Relaxed crystal structures

TaI2Br3 (Pmmn), relaxed in rev-vdW-DF2:
{"group": "Pmmn", "origin": 2, "cell": {"a": 8.315, "b": 8.423, "c": 6.898}, "sites": [["Ta", "2a", 0.25, 0.25, 0.1599], ["I", "4f", 0.5234, 0.25, 0.3568], ["Br", "2a", 0.25, 0.25, 0.8077], ["Br", "4e", 0.25, 0.545, 0.1583]]}

Ta3I7 (Cmce), relaxed in rev-vdW-DF2:
{"group": "Cmce", "cell": {"a": 15.076, "b": 14.569, "c": 12.563}, "sites": [["Ta", "16g", 0.1035, 0.0545, 0.106], ["Ta", "8f", 0, 0.1041, 0.9279], ["I", "8d", 0.2592, 0, 0], ["I", "8f", 0, 0.1351, 0.2677], ["I", "16g", 0.1237, 0.2297, 0.0139], ["I", "16g", 0.1232, 0.903, 0.2411], ["I", "8e", 0.25, 0.1421, 0.25]]}

K2Ta3I9 (C2/m), relaxed in rev-vdW-DF2:
{"group": "C2/m", "cell": {"a": 11.593, "b": 17.921, "c": 10.776, "beta": 116.32}, "sites": [["K", "8j", 0.4044, 0.1581, 0.6682], ["Ta", "4i", 0.8973, 0, 0.1179], ["Ta", "8j", 0.1217, 0.082, 0.1282], ["I", "4i", 0.7378, 0, 0.2943], ["I", "8j", 0.3074, 0.2098, 0.3241], ["I", "4g", 0, 0.2161, 0], ["I", "4i", 0.324, 0, 0.3371], ["I", "8j", 0.0264, 0.1072, 0.323], ["I", "8j", 0.2932, 0.1092, 0.0119]]}

Cs2Ta3I9 (C2/m), relaxed in rev-vdW-DF2:
{"group": "C2/m", "cell": {"a": 12.822, "b": 17.015, "c": 11.431, "beta": 121.62}, "sites": [["Cs", "8j", 0.4066, 0.1427, 0.6666], ["Ta", "4i", 0.9208, 0, 0.1202], ["Ta", "8j", 0.1228, 0.0868, 0.1259], ["I", "4i", 0.7985, 0, 0.2992], ["I", "8j", 0.3107, 0.2203, 0.3165], ["I", "4g", 0, 0.2281, 0], ["I", "4i", 0.3269, 0, 0.3324], ["I", "8j", 0.0579, 0.1133, 0.323], ["I", "8j", 0.2619, 0.1156, 0.0048]]}

Cs2Ta3I5Br4 (C2/m), relaxed in rev-vdW-DF2:
{"group": "C2/m", "cell": {"a": 12.632, "b": 16.778, "c": 11.222, "beta": 121.64}, "sites": [["Cs", "8j", 0.4077, 0.1412, 0.6706], ["Ta", "4i", 0.9215, 0, 0.1228], ["Ta", "8j", 0.1242, 0.0876, 0.1265], ["I", "4i", 0.807, 0, 0.3024], ["I", "8j", 0.3117, 0.2208, 0.3147], ["I", "4g", 0, 0.2308, 0], ["I", "4i", 0.3306, 0, 0.3361], ["Br", "8j", 0.0576, 0.1083, 0.3091], ["Br", "8j", 0.2503, 0.1092, 0.004]]}

Cs2Ta3I6Cl3 (C2/m), relaxed in rev-vdW-DF2:
{"group": "C2/m", "cell": {"a": 10.852, "b": 18.095, "c": 10.483, "beta": 114.21}, "sites": [["Cs", "8j", 0.3733, 0.1586, 0.6512], ["Ta", "4i", 0.8887, 0, 0.123], ["Ta", "8j", 0.1269, 0.0816, 0.1281], ["Cl", "4i", 0.7458, 0, 0.2804], ["Cl", "8j", 0.2954, 0.1897, 0.2987], ["I", "4g", 0, 0.2134, 0], ["I", "4i", 0.3344, 0, 0.3386], ["I", "8j", 0.0203, 0.1083, 0.3278], ["I", "8j", 0.3115, 0.1072, 0.0073]]}

Cs2Ta3I5Cl4 (C2/m), relaxed in rev-vdW-DF2:
{"group": "C2/m", "cell": {"a": 12.953, "b": 16.674, "c": 10.964, "beta": 124.1}, "sites": [["Cs", "8j", 0.4368, 0.1459, 0.7108], ["Ta", "4i", 0.9153, 0, 0.1138], ["Ta", "8j", 0.1222, 0.087, 0.1381], ["I", "4i", 0.7609, 0, 0.2479], ["I", "8j", 0.3065, 0.2179, 0.3258], ["Cl", "4g", 0, 0.2076, 0], ["Cl", "4i", 0.2958, 0, 0.326], ["I", "8j", 0.0517, 0.115, 0.3353], ["Cl", "8j", 0.2419, 0.1047, 0.027]]}

K2Ta3I6Cl3 (C2/m), relaxed in rev-vdW-DF2:
{"group": "C2/m", "cell": {"a": 11.931, "b": 17.162, "c": 10.463, "beta": 119.68}, "sites": [["K", "8j", 0.4372, 0.1584, 0.7047], ["Ta", "4i", 0.8968, 0, 0.1121], ["Ta", "8j", 0.1206, 0.0854, 0.1372], ["I", "4i", 0.7192, 0, 0.2499], ["I", "8j", 0.2999, 0.2177, 0.3253], ["Cl", "4g", 0, 0.2032, 0], ["I", "4i", 0.3252, 0, 0.362], ["I", "8j", 0.027, 0.1118, 0.3317], ["Cl", "8j", 0.2619, 0.1029, 0.0282]]}

Cs2Ta3I6Cl3 (C2/m), relaxed in rev-vdW-DF2:
{"group": "C2/m", "cell": {"a": 12.882, "b": 17.053, "c": 10.764, "beta": 122.68}, "sites": [["Cs", "8j", 0.4434, 0.1488, 0.7147], ["Ta", "4i", 0.9134, 0, 0.116], ["Ta", "8j", 0.1198, 0.0862, 0.1373], ["I", "4i", 0.7564, 0, 0.2521], ["I", "8j", 0.2975, 0.2206, 0.3186], ["Cl", "4g", 0, 0.2038, 0], ["I", "4i", 0.3241, 0, 0.3615], ["I", "8j", 0.0453, 0.1137, 0.3358], ["Cl", "8j", 0.24, 0.1036, 0.0223]]}

CsTaI6 (R-3), relaxed in rev-vdW-DF2:
{"group": "R-3", "cell": {"a": 10.739, "c": 9.759}, "sites": [["Ta", "3a", 0, 0, 0], ["Cs", "3b", 0, 0, 0.5], ["I", "18f", 0.0483, 0.2296, 0.1636]]}

Ta3I4Cl3 (Pa-3), relaxed in rev-vdW-DF2:
{"group": "Pa-3", "cell": {"a": 13.222}, "sites": [["Ta", "24d", 0.9555, 0.1336, 0.0636], ["I", "24d", 0.0245, 0.1162, 0.2644], ["Cl", "24d", 0.874, 0.2117, 0.9153], ["I", "8c", 0.3516, 0.3516, 0.3516]]}

Ta3I7 (Pa-3), no spin, relaxed in rev-vdW-DF2:
{"group": "Pa-3", "cell": {"a": 14.047}, "sites": [["Ta", "24d", 0.9598, 0.1279, 0.0574], ["I", "24d", 0.0231, 0.114, 0.2488], ["I", "24d", 0.8717, 0.2222, 0.9042], ["I", "8c", 0.3618, 0.3618, 0.3618]]}

Cs2Ta3I6Cl3 (C2/m), relaxed in rev-vdW-DF2:
{"group": "C2/m", "cell": {"a": 12.254, "b": 17.36, "c": 11.119, "beta": 120.28}, "sites": [["Cs", "8j", 0.405, 0.1416, 0.6707], ["Ta", "4i", 0.9214, 0, 0.1278], ["Ta", "8j", 0.1243, 0.0848, 0.1232], ["I", "4i", 0.8227, 0, 0.3301], ["I", "8j", 0.2997, 0.2153, 0.3085], ["Cl", "4g", 0, 0.2004, 0], ["I", "4i", 0.3318, 0, 0.3326], ["Cl", "8j", 0.055, 0.1001, 0.2945], ["I", "8j", 0.2658, 0.1149, -0.008]]}

Cs2Ta3I6Cl3 (R-3), relaxed in rev-vdW-DF2:
{"group": "R-3", "cell": {"a": 11.375, "c": 29.403}, "sites": [["Cs", "6c", 0, 0, 0.213], ["Cs", "6c", 0, 0, 0.3913], ["Ta", "18f", 0.148, -0.0017, 0.0403], ["I", "18f", 0.3792, -0.0046, 0.0939], ["I", "18f", 0.2039, 0.202, 0.1056], ["Cl", "18f", 0.3511, 0.1741, 0.0007]]}
